Relaxed structures: I4/mmm WSi2(110) on R-3c Al2O3(01-12)

4 cells of WSi2(110) on 3 of Al2O3(01-12), with [1-10] along [2-1-10]; the film is strained by +4.8% and −1.6% in the plane and +0.2% along its normal. The learned potential PET-MAD placed the film on the substrate, for up to three pairs of terminations. DFT then relaxed up to 6 Å on each side of the interface, with the rest of the substrate held and the rest of the film rigid, and the same atoms of each slab alone.

The interface (60 Al, 90 O, 48 Si and 24 W atoms), relaxed in r2SCAN+rVV10:
222
Lattice="4.7491 0 0 0 15.3436 0 0 0 43.2" pbc="T T F"
O 3.141 1.017 6.896
O 3.983 3.575 6.897
O 3.141 6.132 6.896
O 3.983 8.689 6.897
O 3.141 11.246 6.896
O 3.983 13.803 6.897
Al 4.614 0.123 7.304
Al 2.51 2.68 7.305
Al 4.614 5.237 7.304
Al 2.51 7.795 7.305
Al 4.614 10.352 7.304
Al 2.51 12.909 7.305
O 0.93 1.597 7.811
O 1.445 4.154 7.811
O 0.93 6.712 7.811
O 1.445 9.268 7.811
O 0.93 11.826 7.811
O 1.445 14.383 7.811
Al 2.357 0.474 8.585
Al 0.019 3.032 8.586
Al 2.357 5.589 8.585
Al 0.019 8.146 8.586
Al 2.357 10.703 8.585
Al 0.019 13.261 8.586
O 3.11 2.291 9.035
O 4.014 4.849 9.036
O 3.11 7.406 9.035
O 4.014 9.964 9.036
O 3.11 12.521 9.035
O 4.014 15.078 9.036
O 1.638 0.562 10.312
O 0.736 3.118 10.312
O 1.638 5.676 10.312
O 0.736 8.232 10.312
O 1.638 10.791 10.312
O 0.736 13.347 10.312
Al 2.376 2.348 10.697
Al 4.748 4.905 10.699
Al 2.376 7.463 10.697
Al 4.748 10.02 10.699
Al 2.376 12.577 10.697
Al 4.748 15.134 10.699
O 3.829 1.233 11.405
O 3.295 3.791 11.405
O 3.829 6.348 11.405
O 3.295 8.905 11.405
O 3.829 11.462 11.405
O 3.295 14.02 11.405
Al 2.375 0.119 12.113
Al 0 2.676 12.113
Al 2.375 5.233 12.113
Al 0 7.79 12.113
Al 2.375 10.348 12.113
Al 0 12.905 12.113
O 1.647 1.909 12.469
O 0.727 4.466 12.469
O 1.647 7.023 12.469
O 0.727 9.58 12.469
O 1.647 12.138 12.469
O 0.727 14.695 12.469
O 3.102 0.206 13.814
O 4.022 2.763 13.814
O 3.102 5.32 13.814
O 4.022 7.878 13.814
O 3.102 10.435 13.814
O 4.022 12.992 13.814
Al 2.375 1.996 14.169
Al 0 4.553 14.169
Al 2.375 7.11 14.169
Al 0 9.668 14.169
Al 2.375 12.225 14.169
Al 0 14.782 14.169
O 0.92 0.881 14.877
O 1.454 3.438 14.877
O 0.92 5.996 14.877
O 1.454 8.553 14.877
O 0.92 11.11 14.877
O 1.454 13.667 14.877
Al 0 2.323 15.585
Al 2.375 4.881 15.585
Al 0 7.438 15.585
Al 2.375 9.995 15.585
Al 0 12.552 15.585
Al 2.375 15.11 15.585
O 3.102 1.556 15.941
O 4.022 4.114 15.941
O 3.102 6.671 15.941
O 4.022 9.228 15.941
O 3.102 11.785 15.941
O 4.022 14.343 15.941
O 0.727 2.411 17.286
O 1.647 4.968 17.286
O 0.727 7.525 17.286
O 1.647 10.082 17.286
O 0.727 12.64 17.286
O 1.647 15.197 17.286
Al 2.375 1.643 17.641
Al 0 4.201 17.641
Al 2.375 6.758 17.641
Al 0 9.315 17.641
Al 2.375 11.873 17.641
Al 0 14.43 17.641
O 3.834 0.527 18.346
O 3.292 3.083 18.346
O 3.826 5.642 18.344
O 3.29 8.199 18.346
O 3.831 10.754 18.345
O 3.297 13.314 18.344
Al 2.367 4.524 19.05
Al 0.007 12.195 19.05
Al 0.006 1.964 19.058
Al 4.744 7.082 19.056
Al 2.368 9.636 19.058
Al 2.379 14.754 19.056
O 1.654 1.198 19.429
O 0.722 3.756 19.421
O 1.636 6.313 19.426
O 0.72 8.87 19.429
O 1.652 11.428 19.421
O 0.738 13.985 19.426
O 3.082 4.593 20.736
O 4.004 7.156 20.743
O 4.04 12.265 20.736
O 3.118 14.828 20.743
O 4.039 2.039 20.756
O 3.083 9.712 20.755
Al 2.414 1.27 21.129
Al 4.71 3.816 21.115
Al 2.368 6.403 21.127
Al 4.708 8.942 21.129
Al 2.412 11.487 21.114
Al 0.005 14.074 21.127
O 0.983 0.132 21.876
O 1.442 2.709 21.857
O 0.904 5.243 21.865
O 1.39 7.804 21.876
O 0.932 10.381 21.855
O 1.469 12.915 21.865
Al 2.348 4.204 22.508
Al 4.709 6.706 22.543
Al 0.025 11.875 22.507
Al 2.413 14.377 22.543
Al 0.074 1.619 22.603
Al 2.298 9.291 22.605
O 3.142 5.866 22.847
O 3.98 13.537 22.847
O 3.249 0.728 22.875
O 3.881 3.329 22.883
O 3.872 8.4 22.875
O 3.241 11.001 22.883
Si 3.436 0.856 24.761
Si 3.696 3.31 24.792
Si 3.685 8.529 24.762
Si 3.425 10.983 24.79
W 1.178 2.08 25.146
Si 1.158 4.623 25.084
W 3.52 5.924 25.077
Si 1.158 7.191 25.051
W 1.194 9.751 25.146
Si 1.211 12.293 25.085
W 3.599 13.596 25.077
Si 1.212 14.863 25.051
Si 1.19 0.819 27.278
W 3.575 2.086 27.336
Si 1.192 3.343 27.282
Si 3.545 4.64 27.251
W 1.155 5.92 27.294
Si 3.536 7.204 27.251
Si 1.18 8.49 27.279
W 3.545 9.757 27.336
Si 1.177 11.015 27.282
Si 3.574 12.311 27.251
W 1.214 13.592 27.294
Si 3.583 14.876 27.251
Si 3.563 0.812 29.535
Si 3.557 3.353 29.534
Si 1.181 4.643 29.547
Si 3.555 8.484 29.535
Si 3.561 11.025 29.534
Si 1.188 12.315 29.547
W 1.187 2.081 29.563
W 3.554 5.92 29.55
Si 1.177 7.194 29.552
W 1.183 9.753 29.563
W 3.564 13.591 29.551
Si 1.192 14.866 29.552
Si 1.185 0.815 31.811
W 3.559 2.083 31.809
Si 1.185 3.35 31.809
Si 3.559 4.651 31.811
W 1.185 5.918 31.809
Si 3.559 7.186 31.809
Si 1.185 8.487 31.811
W 3.559 9.754 31.809
Si 1.185 11.022 31.809
Si 3.559 12.323 31.811
W 1.185 13.59 31.809
Si 3.559 14.858 31.809
W 1.185 2.084 34.017
W 3.56 5.92 34.017
W 1.185 9.755 34.017
W 3.56 13.591 34.017
Si 3.559 0.808 34.087
Si 3.558 3.359 34.086
Si 1.184 4.644 34.087
Si 1.183 7.195 34.086
Si 3.559 8.48 34.087
Si 3.558 11.031 34.086
Si 1.184 12.316 34.087
Si 1.183 14.866 34.086
W 3.562 2.084 36.211
W 1.187 5.919 36.211
W 3.562 9.755 36.211
W 1.187 13.591 36.211
Si 1.183 0.857 36.357
Si 1.186 3.315 36.35
Si 3.558 4.693 36.357
Si 3.561 7.151 36.35
Si 1.183 8.529 36.357
Si 1.186 10.987 36.35
Si 3.558 12.365 36.357
Si 3.561 14.823 36.35

The strained slab of I4/mmm WSi2(110) alone (48 Si and 24 W atoms), relaxed in r2SCAN+rVV10:
72
Lattice="4.7491 0 0 0 15.3436 0 0 0 25.6" pbc="T T F"
Si 3.555 0.824 7.097
Si 3.555 3.249 7.097
Si 1.181 4.66 7.097
Si 1.181 7.085 7.097
Si 3.555 8.495 7.097
Si 3.555 10.921 7.097
Si 1.18 12.331 7.097
Si 1.18 14.757 7.097
W 1.181 2.037 7.248
W 3.555 5.872 7.248
W 1.181 9.708 7.248
W 3.555 13.544 7.248
Si 1.181 0.767 9.378
W 3.555 2.036 9.429
Si 1.181 3.306 9.378
Si 3.555 4.603 9.378
W 1.181 5.872 9.429
Si 3.555 7.142 9.378
Si 1.181 8.439 9.378
W 3.555 9.708 9.429
Si 1.181 10.977 9.378
Si 3.555 12.275 9.378
W 1.181 13.544 9.429
Si 3.555 14.813 9.378
Si 3.555 0.761 11.662
W 1.181 2.037 11.668
Si 3.555 3.312 11.662
Si 1.181 4.597 11.662
W 3.555 5.872 11.668
Si 1.181 7.148 11.662
Si 3.555 8.433 11.662
W 1.181 9.708 11.668
Si 3.555 10.984 11.662
Si 1.181 12.269 11.662
W 3.555 13.544 11.668
Si 1.181 14.82 11.662
Si 1.181 0.769 13.926
W 3.555 2.037 13.925
Si 1.181 3.305 13.924
Si 3.556 4.605 13.926
W 1.181 5.872 13.925
Si 3.556 7.141 13.924
Si 1.181 8.441 13.926
W 3.555 9.708 13.925
Si 1.181 10.976 13.924
Si 3.556 12.277 13.926
W 1.181 13.544 13.925
Si 3.556 14.812 13.924
W 1.181 2.038 16.132
W 3.556 5.874 16.132
W 1.181 9.71 16.132
W 3.556 13.545 16.132
Si 3.555 0.762 16.202
Si 3.554 3.313 16.201
Si 1.18 4.598 16.202
Si 1.18 7.149 16.201
Si 3.555 8.434 16.202
Si 3.554 10.985 16.201
Si 1.18 12.27 16.202
Si 1.18 14.82 16.201
W 3.558 2.038 18.327
W 1.184 5.873 18.327
W 3.558 9.709 18.327
W 1.184 13.545 18.327
Si 1.18 0.811 18.472
Si 1.182 3.269 18.465
Si 3.554 4.647 18.472
Si 3.557 7.105 18.465
Si 1.18 8.483 18.472
Si 1.182 10.941 18.465
Si 3.554 12.319 18.472
Si 3.557 14.777 18.465
